Relaxed structures from a DFT study of CO adsorbed on bare Si0.5Ge0.5(100), with buckled dimers (p(2×2))

They can include metastable forms and reference structures, such as a clean host or a free molecule. Learned potentials proposed many of the starting structures, and made any amorphous part.

A slab (CGe28H16OSi28), relaxed in r2SCAN+rVV10 with the first 32 atoms held:
74
Lattice="11.0667 0 0 0 11.0667 0 0 0 27" pbc="T T F"
H 3.598 0.842 5.015
H 9.121 0.841 5.006
H 4.704 1.916 5.021
H 10.257 1.954 5.036
H 0.807 3.582 5.037
H 6.372 3.599 5.017
H 1.93 4.685 5.029
H 7.483 4.721 5.046
H 9.133 6.326 5.044
H 3.584 6.371 5
H 4.724 7.489 5.036
H 10.237 7.505 5.044
H 0.831 9.102 5.049
H 6.342 9.119 5.042
H 1.928 10.234 5.017
H 7.467 10.225 5.018
Ge 2.767 0 5.959
Ge 8.3 0 5.959
Si 0 2.767 5.959
Ge 5.533 2.767 5.959
Ge 2.767 5.533 5.959
Si 8.3 5.533 5.959
Si 0 8.3 5.959
Si 5.533 8.3 5.959
Si 1.383 1.383 7.343
Ge 6.917 1.383 7.343
Si 4.15 4.15 7.343
Ge 9.683 4.15 7.343
Si 1.383 6.917 7.343
Si 6.917 6.917 7.343
Ge 4.15 9.683 7.343
Ge 9.683 9.683 7.343
Si 2.711 2.826 8.674
Si 0.044 5.524 8.701
Ge 5.541 5.52 8.721
Ge 2.77 8.259 8.742
Si 8.242 8.324 8.688
Si 5.541 11.052 8.712
Ge 0.007 0.032 8.767
Ge 8.35 2.72 8.787
Ge 4.086 1.379 9.971
Ge 9.639 6.906 9.973
Si 1.353 4.15 10.141
Si 6.94 4.133 10.052
Si 1.409 9.673 10.057
Si 9.735 1.389 10.241
Ge 4.186 6.909 10.229
Ge 6.895 9.691 10.179
Si 8.266 5.541 11.346
Ge 5.515 2.752 11.369
Ge 11.039 8.316 11.39
Si 2.753 11.05 11.371
Si 0.035 2.781 11.584
Ge 2.728 5.508 11.624
Si 5.541 8.316 11.646
Ge 8.338 0.009 11.653
Si 7.075 6.924 12.835
Si 1.505 1.372 12.854
Ge 9.59 4.212 12.878
Si 4.052 9.736 12.863
Ge 6.967 1.558 13.021
Ge 4.107 3.965 12.951
Ge 1.44 7.086 13.02
Si 9.662 9.546 12.979
Si 4.848 0.713 13.632
Si 0.666 10.4 13.617
Si 10.375 6.317 13.653
Si 6.146 4.968 13.841
Ge 3.149 2.236 14.518
Ge 8.676 7.861 14.476
Ge 2.386 8.885 14.494
Ge 7.921 3.305 14.594
C 5.52 5.68 15.418
O 5.094 6.128 16.375

A slab (CGe28H16OSi28), relaxed in r2SCAN+rVV10 with the first 32 atoms held:
74
Lattice="11.0667 0 0 0 11.0667 0 0 0 27" pbc="T T F"
H 3.598 0.842 5.015
H 9.121 0.841 5.006
H 4.704 1.916 5.021
H 10.257 1.954 5.036
H 0.807 3.582 5.037
H 6.372 3.599 5.017
H 1.93 4.685 5.029
H 7.483 4.721 5.046
H 9.133 6.326 5.044
H 3.584 6.371 5
H 4.724 7.489 5.036
H 10.237 7.505 5.044
H 0.831 9.102 5.049
H 6.342 9.119 5.042
H 1.928 10.234 5.017
H 7.467 10.225 5.018
Ge 2.767 0 5.959
Ge 8.3 0 5.959
Si 0 2.767 5.959
Ge 5.533 2.767 5.959
Ge 2.767 5.533 5.959
Si 8.3 5.533 5.959
Si 0 8.3 5.959
Si 5.533 8.3 5.959
Si 1.383 1.383 7.343
Ge 6.917 1.383 7.343
Si 4.15 4.15 7.343
Ge 9.683 4.15 7.343
Si 1.383 6.917 7.343
Si 6.917 6.917 7.343
Ge 4.15 9.683 7.343
Ge 9.683 9.683 7.343
Si 2.711 2.826 8.674
Si 0.043 5.517 8.698
Ge 5.546 5.517 8.726
Ge 2.772 8.256 8.74
Si 8.244 8.322 8.688
Si 5.543 11.06 8.716
Ge 0.004 0.034 8.762
Ge 8.348 2.721 8.79
Ge 4.095 1.398 9.979
Ge 9.637 6.894 9.967
Si 1.405 9.673 10.043
Si 1.355 4.147 10.14
Si 6.949 4.135 10.065
Si 9.733 1.384 10.241
Ge 4.186 6.907 10.229
Ge 6.892 9.688 10.178
Si 2.757 11.052 11.343
Ge 5.527 2.77 11.407
Si 8.27 5.539 11.368
Ge 11.033 8.304 11.359
Si 0.042 2.771 11.583
Ge 2.721 5.512 11.622
Si 5.535 8.319 11.646
Ge 8.344 11.062 11.655
Si 1.542 1.363 12.814
Ge 9.61 4.198 12.885
Si 7.039 6.92 12.868
Si 9.674 9.494 12.919
Si 4.039 9.75 12.853
Ge 6.978 1.529 13.037
Ge 4.086 4.022 13.034
Ge 1.433 7.11 13.001
Si 4.844 0.719 13.636
Si 6.206 4.878 13.658
Si 10.382 6.31 13.651
Si 0.597 10.474 13.799
Ge 3.13 2.227 14.513
Ge 7.893 3.325 14.543
Ge 8.69 7.859 14.478
Ge 2.417 8.86 14.545
C 11.053 0.115 15.39
O 10.648 0.563 16.355
